Relaxed point defects in MgZn7O8 (Cm)

Each is one defect in a periodic cell, named by the atoms that it adds and removes. Nearby atoms may have rearranged, and its site needn't be the most stable one. Unless it was free, the lattice is the bulk crystal's, which may come from another functional.

O in place of one Zn atom (Mg4O33Zn27, charge +1, atomic moments summing to 0.9 μB), loosely relaxed in r2SCAN:
64
Lattice="-5.1989 -6.4776 -5.6097 5.1989 -6.4776 5.6097 -5.1997 -6.4776 5.6096" pbc="T T T"
O -3.315 -4.666 -2.915
Zn -5.371 -8.038 -2.766
O -3.272 -7.938 -2.426
Zn -7.776 -9.752 -1.911
O -5.788 -9.71 -1.874
Zn -2.574 -3.227 -1.89
Zn -2.524 -9.776 -1.764
O -2.772 -6.776 -1.681
O -3.268 -6.72 -0.298
O -8.432 -12.943 -0.005
Zn -5.172 -12.945 0.019
O -3.242 -9.77 0.03
Mg -5.199 -9.727 -0.006
Zn -7.785 -11.334 0.936
O -5.82 -11.326 0.915
O -0.614 -11.334 0.904
O -5.788 -8.102 0.909
O -0.602 -8.093 0.925
O -0.613 -4.883 0.92
Zn -2.543 -4.791 0.901
O -0.56 -1.607 0.941
Zn -2.577 -11.373 0.969
Zn -2.538 -8.233 0.969
O -3.192 -4.902 2.727
Zn -5.166 -14.577 2.805
O -3.16 -14.618 2.762
Zn -5.227 -11.306 2.788
O -3.219 -11.257 2.806
Zn -0.036 -11.302 2.797
Zn -5.201 -8.072 2.788
O -3.213 -8.062 2.782
Zn 0.019 -8.1 2.809
O 1.995 -8.07 2.794
Zn 0.021 -4.847 2.801
O 2.005 -4.801 2.811
O -5.786 -16.202 3.729
O -5.408 -12.944 3.746
Zn -2.787 -12.935 3.733
O -0.757 -12.89 3.704
Zn -2.557 -6.472 3.739
O -0.589 -6.464 3.746
Zn 2.612 -6.462 3.726
O -5.802 -9.682 3.752
Zn -2.607 -9.681 3.768
O -0.638 -9.68 3.764
Zn -0.158 -12.96 5.54
Mg -5.198 -19.42 5.601
Zn -5.153 -16.199 5.617
O -3.18 -16.188 5.562
Mg -5.146 -12.964 5.638
Zn -5.178 -9.72 5.618
Mg 0.012 -9.7 5.6
O 1.974 -9.73 5.583
O 2.005 -6.497 5.605
O -3.177 -12.933 5.67
O -3.193 -9.665 5.685
Zn -2.578 -14.585 6.541
O -0.554 -11.331 6.518
Zn 2.645 -8.116 6.512
Zn -2.545 -8.022 6.5
Zn -2.542 -11.318 6.561
O -0.618 -8.103 6.559
Zn 0.021 -11.357 8.4
O -0.609 -12.945 9.353

Mg in place of one O atom (Mg5O31Zn28, charge +2), loosely relaxed in r2SCAN:
64
Lattice="-5.1989 -6.4776 -5.6097 5.1989 -6.4776 5.6097 -5.1997 -6.4776 5.6096" pbc="T T T"
O -3.35 -8.108 -2.77
Zn -5.337 -8.013 -2.738
O -3.345 -4.902 -2.669
O -5.841 -9.728 -1.877
Zn -2.621 -9.741 -1.909
Zn -2.475 -6.608 -1.93
Zn -2.454 -3.146 -1.933
Zn -7.824 -9.762 -1.845
O -3.34 -6.388 -0.084
O -8.498 -12.932 0.004
Zn -5.237 -12.901 0.007
Mg -5.232 -9.778 -0.015
O -3.27 -9.699 -0.04
O -0.697 -11.378 0.802
Zn -2.681 -11.34 0.847
O -5.872 -8.21 0.946
Zn -2.633 -8.06 0.865
O -0.644 -8.104 0.903
O -0.541 -4.883 0.921
O -0.627 -1.627 0.936
Zn -7.859 -11.36 1.01
O -5.871 -11.322 0.987
Zn -2.456 -4.869 1.065
Zn -0.309 -11.578 2.629
O 2.005 -4.885 2.74
O -3.166 -14.594 2.794
Zn -5.129 -11.381 2.81
O -3.129 -11.409 2.787
Zn -0.048 -8.199 2.788
Zn -5.139 -8.118 2.774
O -3.163 -8.127 2.772
O 1.931 -8.129 2.789
O -3.235 -4.898 2.815
Zn 0.024 -4.874 2.821
Zn -5.133 -14.554 2.851
O -5.835 -16.226 3.634
Zn -2.389 -13.015 3.696
Zn -2.577 -9.755 3.694
O -0.615 -6.536 3.729
Zn 2.578 -6.503 3.697
O -5.769 -12.956 3.795
O -0.516 -9.914 3.793
O -5.735 -9.742 3.763
Zn -2.596 -6.508 3.774
Mg 0.984 -11.277 4.721
Zn -0.33 -13.227 5.425
Zn -5.26 -16.204 5.537
O -3.13 -13 5.546
O -3.281 -16.255 5.619
Mg -5.113 -12.981 5.626
O 1.861 -9.78 5.581
O -3.093 -9.704 5.601
O 1.945 -6.526 5.57
Zn -5.106 -9.714 5.65
Mg -0.27 -9.484 5.728
O -0.501 -11.378 6.311
Zn -2.666 -14.652 6.541
Zn -2.553 -11.379 6.501
Zn 2.589 -8.14 6.505
Zn -2.717 -8.026 6.6
O -0.73 -7.934 6.665
Zn -0.012 -11.392 8.306
O -0.64 -12.99 9.261
Mg -0.056 -12.993 11.125

Mg in place of one O atom (Mg5O31Zn28, charge +4), loosely relaxed in r2SCAN:
64
Lattice="-5.1989 -6.4776 -5.6097 5.1989 -6.4776 5.6097 -5.1997 -6.4776 5.6096" pbc="T T T"
Zn -4.912 -8.522 -3.023
O -3.087 -8.064 -2.882
O -3.087 -4.892 -2.882
O -5.84 -9.68 -1.884
Zn -2.491 -9.685 -1.907
Zn -2.512 -6.478 -1.883
Zn -2.491 -3.27 -1.907
O -3.3 -9.525 -0.122
Zn -5.111 -12.955 0.01
Mg -5.253 -9.632 -0.041
O -3.127 -6.478 -0.019
O -3.071 -12.955 0.151
Mg -0.156 -6.477 0.188
Zn -5.003 -6.477 0.392
Zn -2.761 -11.063 0.735
Zn -7.659 -11.358 0.83
O -5.684 -11.297 0.894
O -5.846 -8.076 0.944
O -0.7 -11.473 1.018
O -0.614 -8.178 1.008
Zn -2.564 -8.1 0.992
Zn -2.563 -4.856 0.992
O -0.614 -4.777 1.008
O -0.699 -1.482 1.018
Mg -1.826 -12.956 1.9
Zn 0.288 -10.911 2.586
O -3.056 -14.43 2.73
O -3.056 -11.481 2.73
Zn -5.204 -14.612 2.757
Zn -5.204 -11.298 2.757
Zn -5.192 -8.093 2.821
O -3.221 -8.119 2.819
O -3.22 -4.837 2.819
Zn 0.022 -8.075 2.874
O 1.995 -8.119 2.897
Zn 0.022 -4.88 2.874
O 1.995 -4.837 2.897
Zn -2.612 -16.153 3.713
Zn -2.612 -9.758 3.713
O -0.641 -9.753 3.725
Zn -2.562 -6.478 3.714
O -5.737 -16.182 3.763
O -5.631 -12.955 3.8
O -5.736 -9.727 3.764
O -0.588 -6.477 3.786
Zn 2.638 -6.478 3.776
Zn -3.404 -12.955 3.987
O 1.899 -9.907 5.487
Mg -5.088 -6.477 5.53
Zn -5.155 -16.19 5.618
O -3.187 -16.191 5.613
Mg -0.053 -9.801 5.567
Zn -5.154 -9.72 5.618
O -3.187 -9.72 5.613
O -3.164 -6.478 5.585
O -3.375 -12.955 5.831
Zn 2.438 -8.37 6.345
Zn -2.46 -8.075 6.439
O -0.485 -8.135 6.503
Zn -2.618 -14.58 6.626
O -0.647 -11.355 6.553
Zn -2.618 -11.331 6.626
Zn 0.007 -11.339 8.431
O -0.598 -12.955 9.35

Mg in place of one O atom (Mg5O31Zn28, charge -2), loosely relaxed in r2SCAN:
64
Lattice="-5.1989 -6.4776 -5.6097 5.1989 -6.4776 5.6097 -5.1997 -6.4776 5.6096" pbc="T T T"
O -3.31 -8.03 -2.852
O -3.296 -4.915 -2.856
Zn -5.37 -7.774 -2.685
Zn -2.263 -6.477 -2.224
Zn -7.78 -9.713 -1.947
O -5.809 -9.563 -1.859
Zn -2.657 -9.62 -1.88
Zn -2.654 -3.325 -1.878
Zn -4.025 -6.492 -0.445
O -2.159 -6.472 -0.114
Mg -5.261 -9.604 0.017
O -3.275 -9.622 0.004
Zn -2.61 -11.296 0.825
Zn -7.811 -11.356 0.886
O -0.646 -11.372 0.927
O -5.829 -11.289 0.852
O -0.643 -1.572 0.939
O -6.128 -8.193 1.036
Zn -2.355 -8.167 0.966
O -0.355 -8.17 0.983
Zn -2.352 -4.781 0.962
O -0.355 -4.792 0.986
Zn -5.142 -14.656 2.695
O -3.206 -14.609 2.696
Zn -5.148 -11.264 2.701
O -3.21 -11.296 2.698
O -3.238 -8.104 2.719
O -3.239 -4.848 2.711
Zn -5.253 -8.11 2.786
Zn -0.152 -11.633 2.889
Zn -0.04 -8.159 2.928
O 1.924 -8.12 2.93
Zn -0.03 -4.792 2.928
O 1.933 -4.83 2.918
Zn -2.418 -12.952 3.439
O -5.547 -12.96 3.564
O -5.872 -16.17 3.72
O -0.611 -9.866 3.745
O -5.869 -9.746 3.734
Zn -2.586 -9.723 3.673
Zn -2.674 -6.474 3.69
O -0.69 -6.474 3.725
Zn 2.61 -6.472 3.739
O -3.246 -16.269 5.504
Mg -5.251 -12.959 5.543
O -3.155 -12.959 5.546
O -3.249 -9.64 5.511
Zn -5.209 -16.294 5.567
Mg -0.06 -9.823 5.617
O 1.923 -9.804 5.617
Zn -5.214 -9.612 5.586
O -3.271 -6.475 5.56
Zn -0.038 -6.481 5.599
O 1.941 -6.475 5.596
Mg 5.179 -6.474 5.605
Mg -1.15 -12.966 5.761
Zn 2.595 -8.13 6.431
Zn -2.619 -8.073 6.501
O -0.634 -8.147 6.46
Zn -2.952 -14.707 6.624
O -0.917 -11.251 6.616
Zn -2.94 -11.209 6.614
Zn -0.054 -11.328 8.365
O -0.609 -12.948 9.352

Mg in place of one O atom (Mg5O31Zn28, charge +3, atomic moments summing to 0.5 μB), loosely relaxed in r2SCAN:
64
Lattice="-5.1989 -6.4776 -5.6097 5.1989 -6.4776 5.6097 -5.1997 -6.4776 5.6096" pbc="T T T"
Zn -5.301 -8.175 -2.853
O -3.348 -8.115 -2.796
O -3.341 -4.886 -2.687
Zn -2.639 -9.751 -1.913
O -5.852 -9.747 -1.863
Zn -2.496 -6.628 -1.936
Zn -2.472 -3.143 -1.888
Zn -7.826 -9.766 -1.842
O -3.342 -6.39 -0.061
O -8.521 -12.943 -0.001
Zn -5.214 -12.905 -0.01
Mg -5.227 -9.786 -0.017
O -3.273 -9.697 -0.048
Zn -5.257 -6.735 0.448
O -0.735 -11.338 0.66
Zn -2.705 -11.353 0.846
Zn -7.801 -11.392 0.949
Zn -2.591 -8.116 0.883
O -0.624 -8.119 0.913
O -0.649 -1.651 0.887
O -5.849 -11.339 0.975
O -0.559 -4.888 0.95
O -5.909 -8.326 1.057
Zn -2.473 -4.821 1.055
Zn -0.018 -11.044 2.317
O 2.002 -4.893 2.739
O -3.174 -14.616 2.775
Zn -5.148 -14.526 2.817
Zn -5.162 -11.388 2.804
O -3.155 -11.4 2.772
O -3.165 -8.138 2.772
Zn -0.038 -8.107 2.803
O 1.926 -8.138 2.798
O -3.247 -4.896 2.812
Zn 0.026 -4.891 2.836
Zn -5.132 -8.203 2.887
O -5.863 -16.188 3.582
Zn -2.558 -13.01 3.698
Zn -2.571 -9.773 3.693
O -0.647 -6.514 3.742
Zn 2.591 -6.506 3.687
O -5.79 -12.962 3.806
O -0.509 -9.88 3.791
O -5.764 -9.798 3.81
Zn -2.623 -6.507 3.77
Mg 0.88 -11.339 4.67
Zn -5.252 -16.143 5.429
O -3.292 -16.269 5.625
Mg -5.139 -12.972 5.643
O -3.154 -13.009 5.56
O 1.823 -9.82 5.563
O -3.088 -9.719 5.593
O 1.957 -6.541 5.557
Zn -5.088 -9.757 5.659
Mg -0.228 -9.475 5.735
O -0.509 -11.357 6.339
Zn -2.683 -14.655 6.54
Zn -2.565 -11.389 6.498
Zn 2.574 -8.158 6.486
Zn -2.7 -8.036 6.567
O -0.729 -7.923 6.641
Zn -0.011 -11.356 8.371
O -0.628 -13.004 9.231
Mg -0.075 -13.004 11.114

Zn in place of one O atom (Mg4O31Zn29, charge +2), relaxed in r2SCAN:
64
Lattice="-5.1989 -6.4776 -5.6097 5.1989 -6.4776 5.6097 -5.1997 -6.4776 5.6096" pbc="T T T"
Mg -5.184 -6.476 -5.586
Zn -5.056 -8.243 -2.842
O -3.094 -8.144 -2.813
O -3.092 -4.811 -2.811
Zn -2.546 -9.777 -1.861
Zn -2.771 -6.478 -1.946
Zn -2.544 -3.179 -1.856
O -5.815 -9.72 -1.85
O -8.422 -12.955 0.038
Zn -5.19 -12.954 0.006
O -3.205 -12.955 0.015
Mg -5.25 -9.714 0.01
O -3.291 -9.746 -0.032
Zn 0.032 -9.699 0.036
Zn -5.071 -6.476 0.047
O -2.994 -6.476 0.04
Zn 0.032 -3.253 0.037
Mg -0.981 -6.474 0.167
Zn -7.76 -11.314 0.895
Zn -2.592 -11.309 0.878
O -5.786 -8.064 0.934
O -5.789 -11.335 0.953
O -0.613 -11.345 0.964
O -0.713 -8.165 1
O -0.717 -4.784 1.002
O -0.614 -1.606 0.965
Zn -2.706 -8.286 1.063
Zn -2.709 -4.668 1.065
Zn -5.207 -14.592 2.794
O -3.168 -11.411 2.839
Zn -5.202 -11.32 2.797
Zn 0.147 -11.185 2.765
Zn -5.238 -8.072 2.841
Zn 0.016 -8.089 2.822
O 1.997 -8.081 2.771
Zn 0.015 -4.864 2.822
O 1.996 -4.876 2.768
O -3.169 -14.486 2.852
O -3.258 -8.12 2.893
O -3.261 -4.83 2.894
Zn -2.013 -12.945 3.087
O -0.241 -12.953 3.699
O -0.625 -6.476 3.749
Zn 2.595 -6.477 3.744
O -5.778 -16.181 3.773
Zn -2.584 -16.161 3.776
O -5.777 -9.727 3.773
Zn -2.584 -9.746 3.774
O -0.615 -9.71 3.759
Zn -2.598 -6.475 3.771
O -5.547 -12.956 3.929
Zn -3.753 -12.975 4.797
Mg -0.053 -9.718 5.619
O 1.906 -9.683 5.582
O -3.183 -16.108 5.654
O -3.184 -9.801 5.652
Zn -2.573 -14.429 6.527
Zn -2.58 -11.484 6.52
O -0.592 -11.367 6.542
Zn -2.562 -8.118 6.503
Zn 2.607 -8.122 6.494
O -0.591 -8.096 6.561
Zn -0.042 -11.358 8.448
O -0.634 -12.954 9.403

Zn in place of one O atom (Mg4O31Zn29, charge +4), relaxed in r2SCAN:
64
Lattice="-5.1989 -6.4776 -5.6097 5.1989 -6.4776 5.6097 -5.1997 -6.4776 5.6096" pbc="T T T"
Zn -4.931 -8.498 -3.005
O -3.1 -8.067 -2.87
O -3.1 -4.889 -2.87
O -5.832 -9.687 -1.877
Zn -2.504 -9.692 -1.896
Zn -2.514 -6.478 -1.882
Zn -2.503 -3.264 -1.897
O -3.288 -9.557 -0.102
Zn -5.137 -12.955 0.001
Mg -5.241 -9.643 -0.032
O -3.123 -6.478 -0.019
O -3.113 -12.956 0.079
Mg -0.151 -6.477 0.181
Zn -4.998 -6.477 0.389
Zn -2.763 -11.121 0.735
Zn -7.676 -11.356 0.842
O -5.701 -11.301 0.897
O -5.838 -8.078 0.937
O -0.687 -11.471 1.009
O -0.614 -8.175 1.003
Zn -2.564 -8.11 0.987
Zn -2.564 -4.846 0.987
O -0.614 -4.78 1.003
O -0.686 -1.485 1.009
Zn -1.757 -12.956 1.979
Zn 0.268 -10.935 2.605
O -3.064 -14.449 2.744
O -3.064 -11.462 2.744
Zn -5.225 -14.609 2.757
Zn -5.225 -11.301 2.758
Zn -5.192 -8.094 2.818
O -3.222 -8.116 2.815
O -3.222 -4.839 2.816
Zn 0.025 -8.071 2.866
O 1.995 -8.125 2.879
Zn 0.025 -4.883 2.866
O 1.995 -4.831 2.879
Zn -2.598 -16.176 3.723
Zn -2.598 -9.734 3.722
O -0.633 -9.745 3.732
Zn -2.57 -6.478 3.713
Zn 2.636 -6.478 3.736
O -5.745 -16.185 3.761
O -5.634 -12.955 3.797
O -5.745 -9.724 3.76
O -0.6 -6.477 3.774
Zn -3.37 -12.956 3.98
O 1.911 -9.876 5.507
Mg -5.093 -6.478 5.521
Zn -5.145 -16.167 5.604
O -3.187 -16.19 5.613
Mg -0.042 -9.789 5.576
Zn -5.145 -9.743 5.604
O -3.186 -9.721 5.612
O -3.168 -6.478 5.588
O -3.368 -12.955 5.821
Zn 2.437 -8.312 6.344
O -0.639 -11.353 6.546
Zn -2.477 -8.077 6.451
O -0.502 -8.131 6.506
Zn -2.609 -14.58 6.619
Zn -2.608 -11.331 6.619
Zn 0.007 -11.337 8.427
O -0.6 -12.954 9.34

Zn in place of one O atom (Mg4O31Zn29, charge -2), relaxed in r2SCAN:
64
Lattice="-5.1989 -6.4776 -5.6097 5.1989 -6.4776 5.6097 -5.1997 -6.4776 5.6096" pbc="T T T"
Mg -5.198 -6.503 -5.537
O -2.946 -8.245 -2.913
Zn -4.91 -8.271 -2.823
O -3.28 -4.81 -2.818
O -5.793 -9.777 -1.891
Zn -2.494 -9.822 -1.865
Zn -2.839 -6.546 -1.883
O -3.257 -9.736 -0.059
Mg -5.222 -9.714 -0.019
Mg -0.228 -6.48 -0.016
O -2.944 -6.474 0.132
Zn -4.919 -6.641 0.294
O -0.63 -11.263 0.747
Zn -7.83 -11.344 0.909
O -5.873 -11.345 0.851
Zn -2.603 -11.331 0.929
O -0.605 -8.137 0.946
Zn -2.562 -8.227 0.973
Zn -2.538 -4.763 1.004
O -0.584 -4.84 0.962
O -0.57 -1.663 0.973
O -5.808 -8.208 1.087
O -3.506 -11.142 2.649
Zn -0.056 -11.05 2.58
Zn -5.291 -14.523 2.762
O -3.29 -14.492 2.821
Zn -5.444 -11.309 2.76
O -3.192 -8.091 2.831
O 2.004 -8.086 2.797
Zn 0.047 -8.001 2.786
Zn 0.082 -4.883 2.791
O 2.053 -4.917 2.762
Zn -5.168 -8.156 2.93
O -3.184 -4.809 2.853
O -5.738 -16.184 3.699
Zn -2.565 -16.09 3.709
O -5.958 -12.939 3.712
Zn -2.918 -12.708 3.717
Zn -2.565 -9.774 3.694
Zn -2.581 -6.456 3.743
Zn 2.674 -6.501 3.742
O -0.61 -6.445 3.749
Zn -0.657 -12.926 3.811
O -5.89 -9.734 3.833
Zn 2.555 -9.69 3.783
O -0.58 -9.591 3.75
Zn -5.097 -16.12 5.529
O -3.138 -16.154 5.599
O -3.46 -12.979 5.63
O -3.145 -9.781 5.575
Mg 0.008 -9.77 5.612
Zn -5.12 -9.741 5.634
O -3.244 -6.494 5.607
Zn 0.057 -6.472 5.606
O 2.032 -6.496 5.607
O 1.956 -9.693 5.656
Zn -2.511 -8.12 6.421
Zn -2.573 -14.49 6.522
Zn -2.529 -11.453 6.47
O -0.547 -8.117 6.469
O -0.531 -11.4 6.57
Zn 2.647 -8.091 6.609
Zn 0.04 -11.371 8.457
O -0.559 -12.978 9.42

Zn in place of one O atom (Mg4O31Zn29, charge -4), loosely relaxed in r2SCAN:
64
Lattice="-5.1989 -6.4776 -5.6097 5.1989 -6.4776 5.6097 -5.1997 -6.4776 5.6096" pbc="T T T"
Mg -5.176 -6.477 -5.522
O -3.091 -8.245 -2.948
O -3.092 -4.711 -2.947
Zn -5.119 -8.323 -2.844
O -5.781 -9.945 -1.889
Zn -2.595 -9.793 -1.88
Zn -3.143 -6.478 -1.889
Mg -5.211 -9.658 -0.05
Mg -0.424 -6.478 -0.06
O -3.25 -9.769 -0.026
Zn -4.794 -6.476 0.25
O -2.768 -6.477 0.213
Zn -7.768 -11.303 0.801
O -5.81 -11.321 0.804
O -0.587 -11.276 0.857
O -0.606 -8.161 0.924
O -0.606 -4.795 0.924
O -0.587 -1.678 0.857
Zn -2.564 -11.361 0.977
Zn -2.557 -8.268 1.008
O -5.744 -8.095 1.027
Zn -2.557 -4.687 1.008
O -3.499 -14.627 2.687
Zn -5.456 -14.546 2.74
Zn -5.456 -11.364 2.74
O -3.499 -11.284 2.687
Zn 0.116 -8.006 2.719
O 2.076 -8.036 2.715
Zn 0.116 -4.95 2.719
O 2.076 -4.92 2.715
Zn 0.079 -11.111 2.767
Zn -5.165 -8.116 2.887
O -3.19 -8.149 2.859
O -3.19 -4.807 2.858
Zn -2.517 -16.024 3.654
O -6.095 -12.955 3.656
Zn -2.909 -12.955 3.709
Zn -2.517 -9.887 3.654
Zn 2.604 -9.641 3.73
O -0.582 -9.488 3.721
Zn -2.564 -6.478 3.693
O -0.599 -6.478 3.698
Zn 2.699 -6.478 3.721
O -5.84 -16.185 3.762
O -5.84 -9.725 3.762
Zn -0.67 -12.957 3.857
O -3.13 -16.11 5.537
O -3.13 -9.801 5.537
Zn -5.091 -16.161 5.563
O -3.621 -12.955 5.628
Mg -0.012 -9.774 5.56
Zn -5.092 -9.75 5.563
O 1.949 -9.664 5.584
O -3.226 -6.477 5.564
Zn 0.05 -6.477 5.56
O 2.03 -6.478 5.569
Zn -2.53 -14.412 6.395
Zn -2.53 -11.499 6.395
Zn -2.569 -8.13 6.41
O -0.611 -8.11 6.414
O -0.546 -11.336 6.637
Zn 2.635 -8.071 6.587
Zn 0.034 -11.316 8.497
O -0.537 -12.955 9.434

Zn in place of one O atom (Mg4O31Zn29, charge +3, atomic moments summing to 0.6 μB), loosely relaxed in r2SCAN:
64
Lattice="-5.1989 -6.4776 -5.6097 5.1989 -6.4776 5.6097 -5.1997 -6.4776 5.6096" pbc="T T T"
Zn -5.004 -8.307 -2.829
O -3.061 -8.162 -2.825
O -3.061 -4.791 -2.825
Zn -2.887 -6.477 -1.937
Zn -2.542 -9.773 -1.83
O -5.83 -9.728 -1.839
Zn -2.539 -3.18 -1.831
O -8.448 -12.952 0.026
Zn -5.198 -12.952 0.01
O -3.214 -12.954 0.046
Mg -0.005 -12.953 0.034
Mg -5.24 -9.703 0.007
O -3.288 -9.723 -0.011
Zn -5.095 -6.474 0.043
O -2.983 -6.476 0.042
Zn -0.008 -9.732 0.063
Mg -0.904 -6.474 0.117
Zn -0.008 -3.221 0.061
Zn -7.746 -11.347 0.88
O -5.778 -11.322 0.944
Zn -2.651 -11.289 0.891
O -5.805 -8.059 0.938
O -0.669 -11.383 1.029
O -0.687 -8.159 0.997
O -0.688 -4.791 0.998
O -0.668 -1.569 1.029
Zn -2.682 -8.238 1.054
Zn -2.684 -4.714 1.054
Zn -5.276 -14.617 2.788
Zn -1.786 -12.952 2.788
Zn -5.265 -11.296 2.794
Zn 0.195 -11.123 2.78
Zn -5.224 -8.061 2.85
Zn -0.016 -8.074 2.837
O 1.972 -8.074 2.81
Zn -0.018 -4.879 2.838
O 1.97 -4.88 2.814
O -3.154 -14.417 2.925
O -3.154 -11.499 2.929
O -3.255 -8.128 2.884
O -3.255 -4.827 2.884
O -0.131 -12.954 3.688
O -5.778 -16.206 3.789
Zn -2.596 -16.161 3.77
Zn -2.598 -9.753 3.769
O -5.777 -9.703 3.788
O -0.632 -9.702 3.768
Zn -2.61 -6.478 3.766
O -0.642 -6.477 3.771
Zn 2.593 -6.478 3.776
O -5.571 -12.958 3.867
Zn -3.66 -12.976 4.403
O -3.222 -16.15 5.643
O -3.222 -9.757 5.643
Mg -0.041 -9.724 5.613
O 1.912 -9.705 5.598
O -0.605 -11.365 6.548
Zn -2.551 -8.079 6.489
O -0.582 -8.107 6.548
Zn 2.549 -8.14 6.5
Zn -2.553 -14.623 6.622
Zn -2.549 -11.275 6.631
Zn -0.024 -11.371 8.46
O -0.643 -12.954 9.412

Zn in place of one O atom (Mg4O31Zn29, charge -3, atomic moments summing to 0.6 μB), loosely relaxed in r2SCAN:
64
Lattice="-5.1989 -6.4776 -5.6097 5.1989 -6.4776 5.6097 -5.1997 -6.4776 5.6096" pbc="T T T"
Mg -5.192 -6.477 -5.557
Zn -5.068 -8.306 -2.932
O -3.083 -8.236 -2.934
O -3.083 -4.72 -2.934
O -5.789 -9.832 -1.905
Zn -2.577 -9.792 -1.874
Zn -3.081 -6.478 -1.877
O -3.255 -9.76 -0.031
Mg -5.213 -9.665 -0.044
Mg -0.409 -6.478 -0.037
O -2.764 -6.477 0.209
Zn -4.791 -6.477 0.282
Zn -7.759 -11.317 0.807
O -5.804 -11.322 0.806
O -0.604 -11.284 0.845
O -0.604 -1.67 0.844
O -0.601 -8.171 0.942
O -0.601 -4.784 0.942
Zn -2.583 -11.358 0.964
Zn -2.55 -8.267 1.004
O -5.763 -8.097 1.003
Zn -2.55 -4.688 1.004
O -3.467 -14.624 2.7
Zn -5.431 -14.54 2.742
Zn -5.431 -11.369 2.742
O -3.467 -11.287 2.7
Zn 0.13 -11.127 2.678
O 2.046 -8.051 2.736
O 2.046 -4.905 2.736
Zn 0.084 -8.037 2.752
Zn 0.085 -4.918 2.752
Zn -5.173 -8.119 2.865
O -3.195 -8.142 2.85
O -3.195 -4.814 2.85
Zn -2.557 -16.056 3.67
O -6.069 -12.955 3.667
Zn -2.891 -12.956 3.729
Zn -2.556 -9.855 3.67
O -0.59 -9.601 3.705
Zn 2.621 -9.641 3.736
Zn -2.578 -6.478 3.7
O -0.607 -6.478 3.703
Zn 2.682 -6.478 3.713
O -5.826 -16.183 3.754
O -5.826 -9.727 3.753
Zn -0.652 -12.956 3.854
Zn -5.096 -16.159 5.559
O -3.131 -16.122 5.554
O -3.609 -12.955 5.639
Zn -5.097 -9.752 5.559
O -3.132 -9.788 5.555
Mg -0.014 -9.767 5.566
O 1.944 -9.672 5.579
O -3.239 -6.478 5.569
Zn 0.053 -6.477 5.564
O 2.028 -6.478 5.566
Zn -2.555 -14.423 6.425
Zn -2.555 -11.487 6.425
Zn -2.559 -8.116 6.416
O -0.605 -8.109 6.416
O -0.564 -11.334 6.613
Zn 2.616 -8.074 6.573
Zn 0.026 -11.314 8.475
O -0.551 -12.955 9.403

One O vacancy (Mg8O63Zn56, charge +2), relaxed in r2SCAN:
127
Lattice="-10.3986 6.4776 -0.0001 10.3986 6.4776 0.0001 0.0008 6.4776 -11.2193" pbc="T T T"
O 1.991 9.707 -11.211
O -8.43 12.956 -11.217
O -3.181 12.954 -11.213
Mg -0.01 12.958 -11.218
O 1.988 16.201 -11.209
Zn -2.607 8.11 -10.319
O -0.619 8.085 -10.316
Zn 2.664 8.077 -10.319
O -5.785 11.329 -10.291
Zn -2.582 11.327 -10.281
O -0.596 11.335 -10.281
O 4.587 11.326 -10.302
Zn 7.788 11.323 -10.323
Zn -7.74 11.355 -10.324
Zn 2.607 11.351 -10.3
O -5.782 14.579 -10.292
Zn -2.586 14.584 -10.283
O -0.598 14.577 -10.279
Zn 2.61 14.56 -10.292
O 4.588 14.585 -10.3
O -0.622 17.829 -10.316
Zn 0.145 8.472 -8.638
Zn 0.146 17.436 -8.641
O -3.197 8.11 -8.428
O 1.997 8.097 -8.418
O -8.401 11.333 -8.421
O -3.208 11.342 -8.416
O 2.002 11.327 -8.412
Zn 5.165 11.299 -8.445
O 7.202 11.312 -8.43
Zn -5.188 11.359 -8.421
Zn 0.02 11.383 -8.416
Zn 0.016 14.523 -8.413
Zn -5.184 14.551 -8.422
O -3.205 14.562 -8.415
O 2 14.573 -8.407
Zn 5.164 14.605 -8.442
Zn -3.045 6.471 -7.486
Zn 2.618 6.474 -7.483
Zn -7.748 9.697 -7.454
O -5.787 9.73 -7.471
Zn -2.611 9.739 -7.475
O -0.616 9.73 -7.459
Zn 2.655 9.73 -7.451
O 4.614 9.7 -7.469
Zn 7.793 9.685 -7.471
Zn 2.644 12.947 -7.481
O -5.82 12.956 -7.465
Zn -2.589 12.95 -7.462
O 4.659 12.951 -7.466
O -0.613 16.18 -7.458
O -0.608 12.952 -7.45
Mg -5.243 6.478 -5.559
O -3.241 6.477 -5.597
O 2.016 6.475 -5.606
Mg -10.386 9.707 -5.601
O -8.429 9.722 -5.614
Zn -5.178 9.72 -5.586
O -3.195 9.717 -5.607
Mg 0.012 9.728 -5.601
O 1.969 9.708 -5.613
Zn 5.224 9.717 -5.585
O 7.208 9.716 -5.605
Mg -5.186 12.957 -5.611
O -3.229 12.957 -5.608
Zn 0.03 12.957 -5.574
O 2.021 12.952 -5.614
Zn 0.168 6.479 -5.171
O -0.621 4.838 -4.678
Zn 2.663 4.813 -4.66
Zn -2.609 4.851 -4.655
Zn -7.789 8.107 -4.666
O -5.812 8.103 -4.67
Zn -2.611 8.105 -4.659
O -0.623 8.12 -4.678
Zn 2.663 8.136 -4.662
O 4.612 8.087 -4.681
Zn 7.819 8.078 -4.666
O -0.604 11.327 -4.683
Zn 2.611 11.321 -4.661
O 4.587 11.331 -4.668
O -5.787 11.35 -4.681
Zn -2.583 11.354 -4.67
O -0.602 14.586 -4.683
Zn -0.005 4.842 -2.758
O -3.22 4.863 -2.801
O 1.969 4.862 -2.818
O -8.416 8.096 -2.803
Zn -5.208 8.113 -2.794
O -3.221 8.1 -2.803
Zn 0 8.118 -2.762
O 1.974 8.094 -2.817
Zn 5.202 8.106 -2.802
O 7.179 8.102 -2.808
Zn -5.194 11.334 -2.804
O -3.217 11.339 -2.809
O 1.979 11.336 -2.801
Zn 5.192 11.325 -2.793
Zn -0.001 11.361 -2.815
Zn 0.005 14.551 -2.818
Zn -2.609 3.238 -1.869
O -0.628 3.221 -1.879
Zn 2.607 3.24 -1.879
Zn -7.784 6.477 -1.872
O -5.808 6.479 -1.862
Zn -2.602 6.483 -1.874
O -0.614 6.481 -1.866
Zn 2.607 6.476 -1.865
O 4.578 6.479 -1.872
Zn 7.801 6.483 -1.89
O -5.819 9.726 -1.857
Zn -2.61 9.725 -1.872
O -0.629 9.735 -1.878
Zn 2.607 9.717 -1.876
O 4.579 9.713 -1.855
O -0.619 12.958 -1.859
Mg -5.194 3.24 -0.008
O -3.231 3.248 0
Zn 0.014 3.269 -0.042
Zn -5.161 6.474 0.001
O 1.952 6.48 -0.004
Zn 5.199 6.478 -0.006
O 7.188 6.479 -0.004
Mg -5.196 9.715 -0.009
O -3.233 9.707 -0.003
Zn 0.01 9.69 -0.039
Mg 0.013 12.957 -0.023
